Relaxed point defects in CoMn4N4 (I4/mmm)

Each is one defect in a periodic cell, named by the atoms that it adds and removes. Nearby atoms may have rearranged, and its site needn't be the most stable one. Unless it was free, the lattice is the bulk crystal's, which may come from another functional.

One N vacancy (Co10Mn40N39, net moment 10.8 μB), relaxed in r2SCAN:
89
Lattice="8.8077 -2.9359 0 -2.9359 -8.8077 0 1.468 1.468 -9.8652" pbc="T T T"
Mn 5.875 -8.811 -8.051
N -1.47 -7.341 -8.08
N 1.467 -7.341 -8.061
N 7.339 -7.34 -8.061
Mn -0.004 -5.874 -8.055
Mn 2.933 -5.872 -8.052
Mn 5.871 -5.874 -8.052
N 1.466 -4.403 -8.059
N 4.405 -4.404 -8.058
N 7.343 -4.403 -8.053
Mn 2.936 -2.934 -8.052
Mn 5.874 -2.936 -8.052
Mn 8.811 -2.934 -8.051
N 1.467 -1.467 -8.052
N 4.403 -1.466 -8.053
N 7.34 -1.467 -8.055
Mn 2.933 0.005 -8.051
Mn 2.936 -8.808 -8.046
N 4.404 -7.343 -8.049
Mn 0 -2.937 -8.046
N 2.936 -8.806 -5.953
Mn -1.468 -7.339 -5.976
Mn 4.404 -4.404 -5.952
N 0 -2.936 -5.953
N 5.894 -8.832 -5.936
Mn 7.338 -7.352 -5.943
Mn 1.455 -7.338 -5.943
Mn 4.396 -7.34 -5.94
N -0.025 -5.893 -5.937
N 2.923 -5.863 -5.947
N 5.863 -5.886 -5.947
Mn 1.468 -4.397 -5.942
Mn 7.34 -4.411 -5.941
N 2.942 -2.924 -5.947
N 5.884 -2.944 -5.947
N 8.834 -2.914 -5.937
Mn 1.47 -1.455 -5.942
Mn 4.41 -1.468 -5.941
Mn 7.352 -1.469 -5.943
N 2.914 0.025 -5.936
N 4.472 -10.286 -3.927
Mn 0.02 -8.827 -3.918
Mn 2.935 -8.808 -3.914
Mn 5.852 -8.788 -3.918
N 7.329 -7.408 -3.927
N 1.399 -7.329 -3.927
N 4.373 -7.305 -3.925
Mn 0.019 -5.852 -3.919
Mn 2.938 -5.858 -3.915
Mn 5.858 -5.87 -3.915
N 1.502 -4.374 -3.925
N 4.404 -4.404 -3.919
N 7.305 -4.434 -3.925
Mn 5.87 -2.95 -3.916
Mn 8.788 -2.956 -3.92
Mn 0 -2.936 -3.915
Mn 2.95 -2.938 -3.915
N 4.434 -1.503 -3.924
N 1.479 -1.399 -3.927
N -0.034 -8.771 -1.909
N 2.936 -8.807 -1.886
N 5.906 -8.844 -1.909
N -0.036 -5.905 -1.908
N 2.924 -5.872 -1.896
N 5.871 -5.883 -1.896
N 0 -2.936 -1.887
N 2.936 -2.926 -1.896
N 5.883 -2.935 -1.897
N 8.846 -2.901 -1.915
Mn 4.411 -10.276 -1.732
Mn -1.467 -7.339 -1.728
Mn 1.46 -7.338 -1.729
Mn 4.4 -7.342 -1.735
Mn 7.338 -7.347 -1.729
Mn 1.465 -4.4 -1.736
Mn 4.404 -4.404 -1.717
Mn 7.342 -4.408 -1.739
Mn 1.47 -1.461 -1.732
Mn 4.408 -1.465 -1.736
Co 0.004 -8.815 -0.012
Co 2.934 -8.81 0
Co 5.869 -8.803 -0.012
Co 0.003 -5.866 -0.01
Co 2.932 -5.872 -0.005
Co 5.874 -5.876 -0.003
Co -0.001 -2.936 -0.002
Co 2.936 -2.93 -0.003
Co 5.876 -2.934 -0.005
Co 8.803 -2.94 -0.025
